Relaxed structures: I41/a ZrGeO4(103) on Fddd RuGa2(111)

1 cell of ZrGeO4(103) on 2 of RuGa2(111), with [010] along [10-1]; the film is strained by +2.6% and +0.2% in the plane and −1.2% along its normal. The learned potential PET-MAD placed the film on the substrate, for up to three pairs of terminations. DFT then relaxed up to 6 Å on each side of the interface, with the rest of the substrate held and the rest of the film rigid, and the same atoms of each slab alone.

The interface (48 Ga, 14 Ge, 56 O, 24 Ru and 14 Zr atoms), relaxed in r2SCAN+rVV10:
156
Lattice="1.1793 4.7906 0 -9.4218 0 0 0 0 56" pbc="T T F"
Ga -7.043 3.112 6.889
Ga -2.332 3.112 6.889
Ga -5.567 0.529 7.483
Ga -0.856 0.529 7.483
Ru -4.693 2.869 7.919
Ru 0.018 2.869 7.919
Ru -7.038 4.737 8.957
Ru -2.327 4.737 8.957
Ga -7.028 2.149 9.203
Ga -2.317 2.149 9.203
Ga -4.695 4.219 10.038
Ga 0.016 4.219 10.038
Ga -4.657 1.66 10.393
Ga 0.054 1.66 10.393
Ga -7.028 3.616 11.311
Ga -2.317 3.616 11.311
Ru -7.04 1.074 11.651
Ru -2.329 1.074 11.651
Ru -4.698 3.034 12.54
Ru 0.013 3.034 12.54
Ga -4.717 0.498 12.839
Ga -0.006 0.498 12.839
Ga -7.072 2.459 13.762
Ga -2.361 2.459 13.762
Ga -5.859 4.7 14.088
Ga -1.148 4.7 14.088
Ga -4.683 1.871 15.011
Ga 0.028 1.871 15.011
Ru -8.233 4.125 15.31
Ru -3.522 4.125 15.31
Ru -7.057 1.295 16.233
Ru -2.346 1.295 16.233
Ga -5.896 3.55 16.531
Ga -1.185 3.55 16.531
Ga -4.72 0.72 17.455
Ga -0.009 0.72 17.455
Ga -8.217 2.962 17.781
Ga -3.506 2.962 17.781
Ga -7.041 0.132 18.704
Ga -2.33 0.132 18.704
Ru -5.881 2.386 19.003
Ru -1.17 2.386 19.003
Ru -8.236 4.347 19.926
Ru -3.525 4.347 19.926
Ga -8.255 1.811 20.224
Ga -3.544 1.811 20.224
Ga -5.899 3.772 21.147
Ga -1.188 3.772 21.147
Ga -5.865 1.223 21.474
Ga -1.154 1.223 21.474
Ga -8.221 3.183 22.397
Ga -3.51 3.183 22.397
Ru -8.239 0.648 22.695
Ru -3.528 0.648 22.695
Ru -5.865 2.626 23.581
Ru -1.148 2.618 23.564
Ga -5.927 0.131 23.953
Ga -1.175 0.115 24.006
Ga -8.302 1.968 24.834
Ga -3.543 2.018 24.829
Ga -2.33 4.243 25.054
Ga -7.054 4.164 25.177
Ga -5.86 1.539 26.281
Ru 0.009 3.626 26.346
Ru -4.717 3.767 26.274
Ga -1.077 1.304 26.512
Ru -8.138 0.837 27.229
Ru -3.564 0.859 27.213
Ga -2.382 3.198 27.446
Ga -7.178 3.219 27.812
Ga -4.525 4.659 28.58
Ga -0.031 1.152 29.32
Ge -3.376 1.604 29.478
O -1.626 2.261 29.742
O -4.238 3.194 29.89
O -6.174 0.839 30.172
Ge -6.815 2.583 30.196
O -8.605 2.327 30.563
O -3.458 0.337 30.785
O -0.383 0.068 30.966
Zr -0.896 3.525 31.259
O -6.144 3.221 31.756
Zr -4.365 4.383 31.795
O -2.862 2.883 32.086
Ge -9.008 0.635 32.48
O -7.282 0.965 32.603
O -0.497 2.146 32.796
O -4.766 1.119 33.104
O -1.019 4.746 33.056
Ge -3.048 1.518 33.205
O -8.011 4.041 33.595
Zr -6.515 2.475 33.868
O -4.728 3.659 33.873
O -2.341 2.211 34.679
Zr -0.538 3.389 34.661
O -8.467 1.824 34.86
Ge -4.009 4.376 35.333
O -2.274 4.757 35.374
O -6.023 1.148 35.519
O -6.608 3.701 35.816
O -0.935 0.092 35.961
Ge -8.622 0.474 36
O -4.154 3.033 36.495
Zr -2.662 1.44 36.714
O -0.877 2.641 36.684
Zr -6.099 2.36 37.435
O -7.884 1.159 37.467
O -4.609 0.767 37.655
Ge -0.14 3.327 38.15
O -7.828 3.708 38.191
O -2.154 0.099 38.335
O -2.739 2.652 38.633
O -5.309 3.833 38.778
Ge -3.575 4.215 38.817
O -0.285 1.984 39.312
Zr -8.215 0.391 39.531
O -6.43 1.592 39.501
O -4.016 0.11 40.284
Zr -2.23 1.311 40.251
O 0.439 4.508 40.471
Ge -5.693 2.278 40.966
O -3.959 2.658 41.008
O -6.528 3.841 41.152
O -8.293 1.603 41.449
O -1.44 2.784 41.595
Ge 0.294 3.166 41.634
O -5.839 0.935 42.129
O -2.561 0.542 42.317
Zr -3.167 4.132 42.348
Zr -7.783 0.262 43.068
O -8.39 3.851 43.101
O -5.114 3.459 43.288
Ge -1.868 1.23 43.805
O -0.12 1.613 43.851
O -2.646 2.808 44.018
O -4.363 0.549 44.254
O -6.991 1.723 44.368
Ge -5.249 2.074 44.384
O -0.781 4.686 44.991
Zr 0.637 3.119 45.134
O -6.985 4.29 45.116
O -4.603 2.889 45.827
Zr -2.716 3.999 46.033
O -1.201 2.424 46.215
Ge -7.264 0.164 46.465
O -5.576 0.631 46.517
O -8.051 1.759 46.712
O 0.621 4.321 47.236
O -3.074 0.75 47.415
Ge -1.333 1.139 47.46
Zr -4.791 2.144 47.808
O -6.243 3.823 47.784
O -3.278 3.341 47.912
Zr -8.006 2.742 48.457
O -0.38 1.781 48.812
O -6.438 1.771 49.088

The strained slab of I41/a ZrGeO4(103) alone (14 Ge, 56 O and 14 Zr atoms), relaxed in r2SCAN+rVV10:
84
Lattice="1.1793 4.7906 0 -9.4218 0 0 0 0 33.6" pbc="T T F"
O -1.714 2.367 7.048
O -4.486 3.03 7.448
O -8.573 2.442 7.632
O -6.106 0.847 7.66
Ge -3.235 1.872 7.664
O -3.489 0.198 8.104
Ge -7.051 2.131 8.277
O -0.453 0.063 8.522
Zr -0.751 3.454 8.491
Zr -4.412 4.324 9.058
O -6.257 3.298 9.346
O -2.876 2.634 9.415
O -7.409 1.114 9.897
Ge -9.149 0.603 9.97
O -0.418 2.229 10.209
O -4.832 1.108 10.529
O -1.081 4.681 10.5
Ge -3.112 1.418 10.729
O -7.987 4.11 11.192
O -4.718 3.669 11.328
Zr -6.497 2.519 11.395
O -2.347 2.202 12.115
Zr -0.533 3.385 12.086
O -8.449 1.815 12.32
Ge -4.008 4.372 12.797
O -2.273 4.753 12.838
O -6.022 1.145 12.983
O -6.607 3.698 13.28
O -0.934 0.088 13.425
Ge -8.621 0.47 13.464
O -4.153 3.029 13.959
O -0.876 2.637 14.148
Zr -2.661 1.436 14.178
O -7.883 1.155 14.931
Zr -6.098 2.356 14.899
O -4.608 0.763 15.118
Ge -0.139 3.323 15.614
O -7.827 3.704 15.655
O -2.153 0.096 15.799
O -2.738 2.649 16.097
O -5.308 3.83 16.242
Ge -3.574 4.212 16.281
O -0.284 1.98 16.776
Zr -8.214 0.387 16.995
O -6.429 1.588 16.964
O -4.015 0.106 17.748
Zr -2.229 1.307 17.715
O 0.44 4.505 17.935
Ge -5.692 2.274 18.43
O -3.958 2.655 18.471
O -6.527 3.837 18.616
O -8.292 1.599 18.913
O -1.439 2.781 19.059
Ge 0.295 3.163 19.098
O -5.838 0.931 19.592
O -2.56 0.539 19.781
Zr -3.166 4.128 19.812
Zr -7.782 0.258 20.532
O -8.389 3.847 20.564
O -5.113 3.456 20.752
Ge -1.867 1.227 21.269
O -0.119 1.61 21.315
O -2.645 2.804 21.482
O -4.362 0.545 21.718
O -6.991 1.719 21.831
Ge -5.248 2.07 21.848
O -0.78 4.682 22.455
Zr 0.638 3.115 22.598
O -6.984 4.287 22.58
O -4.602 2.885 23.291
Zr -2.715 3.996 23.497
O -1.201 2.42 23.679
Ge -7.263 0.16 23.929
O -5.575 0.627 23.981
O -8.05 1.756 24.176
O 0.622 4.318 24.7
O -3.073 0.746 24.879
Ge -1.332 1.135 24.924
O -6.242 3.82 25.248
Zr -4.79 2.14 25.272
O -3.277 3.337 25.376
Zr -8.005 2.738 25.921
O -0.379 1.778 26.276
O -6.437 1.768 26.552

The interface (48 Ga, 14 Ge, 56 O, 24 Ru and 14 Zr atoms), relaxed in r2SCAN+rVV10:
156
Lattice="1.1793 4.7906 0 -9.4218 0 0 0 0 56" pbc="T T F"
Ga -7.043 3.112 7.007
Ga -2.332 3.112 7.007
Ga -5.567 0.529 7.601
Ga -0.856 0.529 7.601
Ru -4.693 2.869 8.037
Ru 0.018 2.869 8.037
Ru -7.038 4.737 9.075
Ru -2.327 4.737 9.075
Ga -7.028 2.149 9.321
Ga -2.317 2.149 9.321
Ga -4.695 4.219 10.155
Ga 0.016 4.219 10.155
Ga -4.657 1.66 10.511
Ga 0.054 1.66 10.511
Ga -7.028 3.616 11.428
Ga -2.317 3.616 11.428
Ru -7.04 1.074 11.768
Ru -2.329 1.074 11.768
Ru -4.698 3.034 12.658
Ru 0.013 3.034 12.658
Ga -4.717 0.498 12.956
Ga -0.006 0.498 12.956
Ga -7.072 2.459 13.88
Ga -2.361 2.459 13.88
Ga -5.859 4.7 14.206
Ga -1.148 4.7 14.206
Ga -4.683 1.871 15.129
Ga 0.028 1.871 15.129
Ru -8.233 4.125 15.428
Ru -3.522 4.125 15.428
Ru -7.057 1.295 16.351
Ru -2.346 1.295 16.351
Ga -5.896 3.55 16.649
Ga -1.185 3.55 16.649
Ga -4.72 0.72 17.572
Ga -0.009 0.72 17.572
Ga -8.217 2.962 17.898
Ga -3.506 2.962 17.898
Ga -7.041 0.132 18.822
Ga -2.33 0.132 18.822
Ru -5.881 2.386 19.12
Ru -1.17 2.386 19.12
Ru -8.236 4.347 20.043
Ru -3.525 4.347 20.043
Ga -8.255 1.811 20.342
Ga -3.544 1.811 20.342
Ga -5.899 3.772 21.265
Ga -1.188 3.772 21.265
Ga -5.865 1.223 21.591
Ga -1.154 1.223 21.591
Ga -8.221 3.183 22.515
Ga -3.51 3.183 22.515
Ru -8.239 0.648 22.813
Ru -3.528 0.648 22.813
Ru -5.884 2.619 23.713
Ru -1.145 2.619 23.695
Ga -5.913 0.104 24.029
Ga -1.179 0.118 24.12
Ga -8.289 2.006 24.941
Ga -3.485 2.009 24.94
Ga -2.31 4.247 25.245
Ga -7.046 4.226 25.288
Ga -5.812 1.562 26.264
Ru -4.701 3.758 26.357
Ru 0.02 3.66 26.512
Ga -1.016 1.361 26.596
Ru -3.601 0.773 27.426
Ru -7.948 0.898 27.377
Ga -2.669 3.041 27.615
Ga -7.29 3.245 27.893
Ga -5.728 0.042 28.683
Ga -0.734 4.341 28.781
Ge -8.772 0.906 29.631
O -7.329 3.815 29.774
O -1.16 0.787 30
O -4.573 3.453 30.126
O -1.29 3.348 30.418
Zr -3.036 2.037 30.552
O -8.079 1.568 31.179
O -4.987 1.234 31.283
Zr -6.38 2.929 31.3
Ge -0.478 3.942 31.905
O -2.606 0.653 32.15
O -8.172 4.204 32.136
O -3.155 3.196 32.389
Ge -5.093 0.008 32.569
O -5.634 4.39 32.593
O -0.673 2.533 33.001
Zr -8.574 0.981 33.28
O -6.735 2.123 33.304
O -4.397 0.703 34.04
Zr -2.599 1.887 34.041
O -1.133 0.329 34.267
Ge -6.059 2.881 34.757
O -4.323 3.237 34.803
O -6.91 4.438 34.92
O -8.671 2.197 35.218
O -1.818 3.379 35.363
Ge -0.084 3.761 35.402
O -6.216 1.529 35.897
O -2.939 1.137 36.085
Zr -3.545 4.726 36.116
Zr -8.161 0.856 36.836
O 0.654 4.445 36.869
O -5.492 4.054 37.056
Ge -2.203 1.823 37.551
O -0.468 2.204 37.592
O -3.038 3.386 37.737
O -4.802 1.148 38.034
O -7.372 2.329 38.179
Ge -5.637 2.712 38.218
O -2.348 0.48 38.713
O -8.492 0.088 38.902
Zr 0.324 3.677 38.933
O -4.899 3.396 39.685
Zr -3.113 4.598 39.653
O -1.623 3.005 39.873
Ge -7.756 0.774 40.368
O -6.022 1.154 40.409
O -8.591 2.337 40.553
O -0.933 0.099 40.851
O -3.503 1.28 40.996
Ge -1.769 1.662 41.035
O -6.722 4.221 41.53
Zr -5.23 2.628 41.749
O -3.445 3.829 41.719
O -1.03 2.347 42.502
Zr 0.755 3.548 42.469
O -7.177 1.955 42.689
O -2.153 0.105 43.226
Ge -2.708 4.515 43.184
O -4.722 1.288 43.37
O -5.307 3.841 43.668
O -9.049 0.251 43.775
Ge -7.321 0.621 43.856
O -2.878 3.168 44.319
Zr -1.342 1.607 44.519
O 0.475 2.788 44.522
O -6.618 1.323 45.333
Zr -4.849 2.459 45.275
O -3.351 0.909 45.512
Ge -8.235 3.487 45.994
O -0.771 0.292 46.118
O -6.503 3.906 46.114
O -1.396 2.753 46.348
Ge -2.141 4.336 46.637
O -3.859 3.802 46.725
O -8.414 2.35 47.299
O -5.242 1.754 47.483
Zr -7.16 0.598 47.554
Zr -1.02 1.417 47.978
O -2.507 0.042 48.064
Ge -4.188 2.898 48.364
O -8.879 0.394 48.605
O -2.613 2.508 48.922
O -5.155 4.184 48.991

The strained slab of I41/a ZrGeO4(103) alone (14 Ge, 56 O and 14 Zr atoms), relaxed in r2SCAN+rVV10:
84
Lattice="1.1793 4.7906 0 -9.4218 0 0 0 0 33.6" pbc="T T F"
O -7.018 4.038 7.1
O -1.314 0.926 7.171
O -4.478 3.05 7.491
Ge -9.161 0.536 7.721
O -1.424 3.396 8.026
Zr -2.907 2.023 8.101
Zr -6.186 2.838 8.527
O -8.116 1.68 8.609
O -4.933 1.078 8.79
O -8.317 4.428 9.363
Ge -0.613 3.895 9.453
O -2.541 0.684 9.746
O -3.156 3.143 9.975
O -5.667 4.316 9.966
Ge -3.94 4.739 10.098
O -0.585 2.533 10.582
Zr -8.504 0.98 10.802
O -6.732 2.103 10.756
O -4.411 0.653 11.572
Zr -2.591 1.831 11.571
O -1.06 0.267 11.773
Ge -6.034 2.813 12.229
O -4.308 3.19 12.318
O -6.853 4.395 12.39
O -8.639 2.152 12.729
O -1.787 3.333 12.874
Ge -0.053 3.715 12.913
O -6.185 1.483 13.408
O -2.908 1.091 13.597
Zr -3.514 4.681 13.627
Zr -8.13 0.81 14.347
O 0.686 4.4 14.38
O -5.461 4.008 14.567
Ge -2.171 1.777 15.062
O -0.437 2.158 15.104
O -3.006 3.34 15.248
O -4.771 1.103 15.546
O -7.34 2.284 15.691
Ge -5.606 2.666 15.73
O -2.317 0.434 16.225
O -8.461 0.042 16.413
Zr 0.355 3.631 16.444
O -4.868 3.35 17.197
Zr -3.082 4.552 17.164
O -1.592 2.959 17.384
Ge -7.725 0.728 17.879
O -5.99 1.109 17.92
O -8.559 2.291 18.065
O -0.902 0.053 18.362
O -3.472 1.235 18.508
Ge -1.737 1.617 18.547
O -6.691 4.176 19.041
O -3.413 3.784 19.23
Zr -5.198 2.582 19.261
O -0.999 2.301 20.013
Zr 0.786 3.503 19.981
O -7.145 1.91 20.201
O -2.122 0.059 20.737
Ge -2.677 4.47 20.696
O -4.691 1.242 20.881
O -5.276 3.795 21.179
O -9.018 0.205 21.286
Ge -7.289 0.575 21.367
O -2.847 3.122 21.831
Zr -1.311 1.562 22.03
O 0.506 2.743 22.033
O -6.587 1.278 22.844
Zr -4.818 2.414 22.787
O -3.319 0.863 23.023
Ge -8.204 3.441 23.506
O -0.74 0.247 23.629
O -6.472 3.86 23.626
O -1.365 2.708 23.859
Ge -2.11 4.291 24.149
O -3.828 3.757 24.237
O -8.383 2.304 24.81
O -5.211 1.708 24.994
Zr -7.128 0.552 25.066
Zr -0.989 1.371 25.489
O -1.297 4.787 25.575
Ge -4.157 2.853 25.875
O -8.847 0.349 26.116
O -2.581 2.462 26.434
O -5.124 4.138 26.503

The interface (48 Ga, 14 Ge, 56 O, 24 Ru and 14 Zr atoms), relaxed in r2SCAN+rVV10:
156
Lattice="1.1793 4.7906 0 -9.4218 0 0 0 0 56" pbc="T T F"
Ga -7.043 3.112 7.092
Ga -2.332 3.112 7.092
Ga -5.567 0.529 7.686
Ga -0.856 0.529 7.686
Ru -4.693 2.869 8.122
Ru 0.018 2.869 8.122
Ru -7.038 4.737 9.161
Ru -2.327 4.737 9.161
Ga -7.028 2.149 9.406
Ga -2.317 2.149 9.406
Ga -4.695 4.219 10.241
Ga 0.016 4.219 10.241
Ga -4.657 1.66 10.597
Ga 0.054 1.66 10.597
Ga -7.028 3.616 11.514
Ga -2.317 3.616 11.514
Ru -7.04 1.074 11.854
Ru -2.329 1.074 11.854
Ru -4.698 3.034 12.744
Ru 0.013 3.034 12.744
Ga -4.717 0.498 13.042
Ga -0.006 0.498 13.042
Ga -7.072 2.459 13.965
Ga -2.361 2.459 13.965
Ga -5.859 4.7 14.291
Ga -1.148 4.7 14.291
Ga -4.683 1.871 15.215
Ga 0.028 1.871 15.215
Ru -8.233 4.125 15.513
Ru -3.522 4.125 15.513
Ru -7.057 1.295 16.436
Ru -2.346 1.295 16.436
Ga -5.896 3.55 16.735
Ga -1.185 3.55 16.735
Ga -4.72 0.72 17.658
Ga -0.009 0.72 17.658
Ga -8.217 2.962 17.984
Ga -3.506 2.962 17.984
Ga -7.041 0.132 18.907
Ga -2.33 0.132 18.907
Ru -5.881 2.386 19.206
Ru -1.17 2.386 19.206
Ru -8.236 4.347 20.129
Ru -3.525 4.347 20.129
Ga -8.255 1.811 20.428
Ga -3.544 1.811 20.428
Ga -5.899 3.772 21.351
Ga -1.188 3.772 21.351
Ga -5.865 1.223 21.677
Ga -1.154 1.223 21.677
Ga -8.221 3.183 22.6
Ga -3.51 3.183 22.6
Ru -8.239 0.648 22.899
Ru -3.528 0.648 22.899
Ru -5.858 2.63 23.783
Ru -1.171 2.611 23.796
Ga -1.191 0.09 24.129
Ga -5.909 0.138 24.207
Ga -8.215 2.004 25.041
Ga -3.63 2.004 24.998
Ga -7.022 4.224 25.345
Ga -2.352 4.2 25.326
Ga -1.159 1.518 26.297
Ru -0.044 3.755 26.462
Ru -4.624 3.685 26.562
Ga -5.799 1.435 26.677
Ru -8.278 0.793 27.459
Ru -3.38 0.84 27.507
Ga -7.547 3.103 27.808
Ga -2.461 3.202 27.903
Ga -0.937 0.603 28.777
Ga -5.461 4.307 28.788
O -5.774 2.646 29.762
Zr -4.136 1.393 29.883
O -2.315 2.553 29.88
O -6.136 0.335 30.589
O 0.046 0.959 30.624
Zr -7.669 2.111 30.64
O 0.155 3.508 31.224
Ge -1.586 3.199 31.34
O -3.539 0.016 31.393
O -4.179 2.505 31.822
O -6.827 3.625 31.957
Ge -5.108 3.993 31.982
O -1.732 1.846 32.478
Zr -0.267 0.238 32.575
O -7.82 1.348 32.636
Zr -3.677 1.151 33.377
O -4.304 4.77 33.352
O -1.048 4.307 33.528
Ge -7.166 2.133 34.099
O -5.432 2.515 34.124
O -8.042 3.661 34.264
O -0.33 1.423 34.552
O -2.903 2.632 34.713
Ge -1.158 2.988 34.733
O -7.312 0.775 35.23
O -4.035 0.383 35.419
Zr -4.64 3.972 35.45
Zr -9.257 0.102 36.17
O -0.441 3.691 36.202
O -6.588 3.3 36.39
Ge -3.298 1.069 36.885
O -1.564 1.449 36.926
O -4.133 2.632 37.07
O -5.897 0.394 37.368
O -8.467 1.575 37.513
Ge -6.733 1.957 37.552
O -2.264 4.516 38.047
O 1.013 4.124 38.236
Zr -0.772 2.923 38.266
O -5.995 2.642 39.019
Zr -4.209 3.843 38.986
O -2.719 2.25 39.206
Ge -8.851 0.02 39.701
O -7.117 0.4 39.743
O -0.264 1.583 39.887
O -0.85 4.136 40.184
O -4.599 0.526 40.33
Ge -2.864 0.908 40.369
O -7.817 3.467 40.864
Zr -6.325 1.874 41.083
O -4.54 3.075 41.052
O -2.126 1.593 41.836
Zr -0.34 2.794 41.803
O -8.272 1.201 42.023
Ge -3.804 3.761 42.518
O -2.069 4.142 42.559
O -5.818 0.533 42.704
O -6.403 3.086 43.001
O 0.449 4.268 43.146
Ge -7.238 4.65 43.185
O -3.949 2.418 43.68
Zr -2.46 0.839 43.899
O -0.652 2.025 43.868
Zr -5.925 1.711 44.587
O -7.698 0.556 44.654
O -4.433 0.126 44.79
Ge 0.115 2.807 45.254
O -7.589 3.121 45.462
O -0.743 4.329 45.488
O -2.579 1.986 45.782
Ge -3.265 3.618 45.996
O -5.003 3.108 46.081
O -6.17 0.939 46.64
O -0.117 1.587 46.566
Zr -6.826 4.697 46.934
Zr -2.251 0.763 47.493
O -2.551 4.15 47.452
Ge -5.356 2.103 47.7
O 0.486 4.03 47.891
Ge 0.228 2.352 48.307
O -6.289 3.386 48.333
O -3.857 1.748 48.377
O -7.941 1.199 48.546
O -1.287 1.859 48.938

The strained slab of I41/a ZrGeO4(103) alone (14 Ge, 56 O and 14 Zr atoms), relaxed in r2SCAN+rVV10:
84
Lattice="1.1793 4.7906 0 -9.4218 0 0 0 0 33.6" pbc="T T F"
O -6.034 2.495 7.042
O -2.668 2.5 7.329
Zr -4.462 1.538 7.666
O 0.206 0.951 8.224
Zr -7.684 2.129 8.317
O -6.234 0.456 8.355
Ge -1.721 3.145 8.68
O 0.019 3.534 8.727
O -2.496 4.749 8.907
O -4.428 2.517 9.422
O -6.903 3.641 9.611
Ge -5.217 4.113 9.669
O -1.854 1.865 9.931
Zr -0.347 0.284 10.095
O -7.872 1.375 10.301
Zr -3.698 1.163 10.999
O -4.318 4.78 11.019
O -1.107 4.385 11.144
Ge -7.236 2.202 11.74
O -5.495 2.562 11.761
O -8.124 3.723 11.881
O -0.408 1.474 12.122
O -2.939 2.665 12.29
Ge -1.193 3.049 12.327
O -7.37 0.821 12.846
O -4.093 0.429 13.034
Zr -4.698 4.018 13.065
Zr -9.315 0.148 13.785
O -0.499 3.737 13.818
O -6.646 3.346 14.005
Ge -3.356 1.115 14.5
O -1.622 1.495 14.541
O -4.191 2.678 14.686
O -5.956 0.44 14.983
O -8.525 1.621 15.128
Ge -6.791 2.003 15.167
O -2.322 4.562 15.662
Zr -0.83 2.969 15.882
O 0.955 4.17 15.851
O -6.053 2.688 16.634
Zr -4.267 3.889 16.602
O -2.777 2.296 16.822
Ge -8.909 0.066 17.317
O -7.175 0.446 17.358
O -0.323 1.629 17.502
O -0.908 4.181 17.8
O -4.657 0.572 17.945
Ge -2.922 0.954 17.984
O -7.875 3.513 18.479
Zr -6.383 1.92 18.698
O -4.598 3.121 18.668
Zr -0.398 2.84 19.418
O -2.184 1.639 19.451
O -8.33 1.247 19.638
Ge -3.862 3.807 20.133
O -2.127 4.188 20.175
O -5.876 0.579 20.319
O -6.461 3.132 20.616
O 0.391 4.314 20.762
Ge -7.296 4.696 20.801
O -4.007 2.464 21.296
Zr -2.518 0.885 21.514
O -0.71 2.071 21.483
Zr -5.983 1.757 22.202
O -7.756 0.602 22.269
O -4.491 0.172 22.406
Ge 0.057 2.853 22.869
O -7.647 3.167 23.078
O -0.801 4.375 23.103
O -2.637 2.032 23.397
Ge -3.322 3.664 23.611
O -5.062 3.154 23.696
O -0.175 1.633 24.181
O -6.228 0.985 24.256
Zr -6.883 4.743 24.549
Zr -2.309 0.809 25.109
O -2.609 4.196 25.067
Ge -5.414 2.149 25.315
O 0.428 4.076 25.507
Ge 0.17 2.398 25.923
O -6.347 3.432 25.949
O -3.915 1.794 25.992
O -7.999 1.245 26.162
O -1.345 1.905 26.554
